Relaxed point defects in Te2Ta2O11 (C2/c)

Each is one defect in a periodic cell, named by the atoms that it adds and removes. Nearby atoms may have rearranged, and its site needn't be the most stable one. Unless it was free, the lattice is the bulk crystal's, which may come from another functional.

One O vacancy (O87Ta16Te16), relaxed in HSE06:
119
Lattice="-1.5487 0 10.5503 0.7744 9.8388 -5.2751 -13.6108 -2.4597 -0.0509" pbc="T T T"
O -0.571 9.564 -5.048
O -1.83 7.678 -3.118
O -11.845 7.051 -2.819
O -8.118 5.258 -2.725
O -4.709 7.056 -2.61
O -0.973 5.23 -2.438
O -10.997 4.603 -2.186
O -7.1 2.847 -1.916
O -7.136 7.774 -1.93
Ta -5.188 3.692 -1.552
O -3.366 4.277 -1.604
Ta -5.197 8.631 -1.574
Te -1.569 3.711 -1.467
Te -1.592 8.596 -1.451
O -13.414 0.587 -1.313
O 0.177 7.954 -1.289
Ta -8.051 1.24 -1.155
Te -11.603 1.268 -1.225
Te -11.625 6.154 -1.212
O -9.813 1.912 -1.13
Ta -8.025 6.16 -1.124
O -9.814 6.738 -1.031
O -6.12 0.387 -0.789
O -6.087 5.3 -0.77
O -2.148 2.132 -0.458
O -2.238 7.082 -0.478
O -12.253 2.8 -0.264
O -8.527 -0.305 -0.073
O -8.491 4.58 -0.079
O -5.074 2.775 0.031
O -5.097 7.715 0.014
O -1.357 4.611 0.206
O -1.353 9.55 0.185
O -11.302 0.367 0.374
O -11.391 5.214 0.445
O -7.523 2.083 0.722
O -7.492 6.995 0.718
O -3.911 0.508 0.976
O -3.77 5.531 1.01
Te -2.211 1.132 1.149
Ta -5.733 1.246 1.087
Ta -5.572 6.147 1.076
Te -1.983 6.135 1.172
O -0.209 6.8 1.326
Te -12.151 -1.155 1.409
Te -12.028 3.681 1.413
Ta -8.515 -1.237 1.521
Ta -8.442 3.727 1.54
O -10.317 -1.75 1.565
O -10.225 3.094 1.581
O -10.205 8.007 1.576
O -6.522 -0.379 1.873
O -6.475 4.545 1.87
O -2.513 2.741 2.103
O -2.624 7.657 2.151
O -12.622 2.164 2.398
O -12.609 7.062 2.351
O -8.901 0.353 2.565
O -8.892 5.28 2.558
O -5.464 2.125 2.668
O -5.472 7.066 2.661
O -1.762 0.325 2.806
O -1.751 5.207 2.831
O -11.786 4.632 3.068
O -11.711 -0.228 3.157
O -7.867 2.855 3.354
O -7.88 7.777 3.356
O -4.151 -0.619 3.645
O -4.132 4.275 3.622
Ta -5.958 3.714 3.717
Ta -5.963 8.638 3.717
Te -2.34 3.697 3.827
Te -2.357 8.607 3.791
O -14.172 0.58 3.867
O -0.597 7.939 3.949
Te -12.409 6.165 4.04
Te -12.367 1.25 4.085
Ta -8.806 1.257 4.164
Ta -8.804 6.189 4.176
O -10.593 6.75 4.206
O -10.581 1.906 4.261
O -6.863 0.394 4.504
O -6.858 5.311 4.505
O -2.984 2.173 4.786
O -3.004 7.113 4.808
O -13.002 -2.146 5.038
O -13.032 2.761 5.037
O -9.274 -0.321 5.194
O -9.261 4.591 5.192
O -5.849 2.801 5.302
O -5.876 7.715 5.299
O -2.136 4.624 5.48
O -12.16 5.197 5.697
O -12.178 0.323 5.757
O -8.255 2.084 5.999
O -8.297 7.012 5.998
O -4.53 0.627 6.283
Ta -6.343 1.223 6.349
O -4.54 5.55 6.292
Te -2.742 1.223 6.449
Ta -6.351 6.144 6.353
Te -2.746 6.152 6.449
O -0.972 1.887 6.598
O -0.968 6.807 6.596
Te -12.784 -1.232 6.696
Te -12.783 3.694 6.7
Ta -9.186 -1.247 6.78
O -10.985 3.083 6.845
Ta -9.188 3.687 6.789
O -7.251 -0.376 7.139
O -7.248 4.542 7.145
O -3.377 2.738 7.453
O -13.426 2.166 7.658
O -9.677 0.337 7.81
O -6.239 2.128 7.941
O -2.511 0.289 8.106
O -12.556 -0.279 8.338
O -4.916 -0.606 8.938
O -13.781 -2.189 10.243
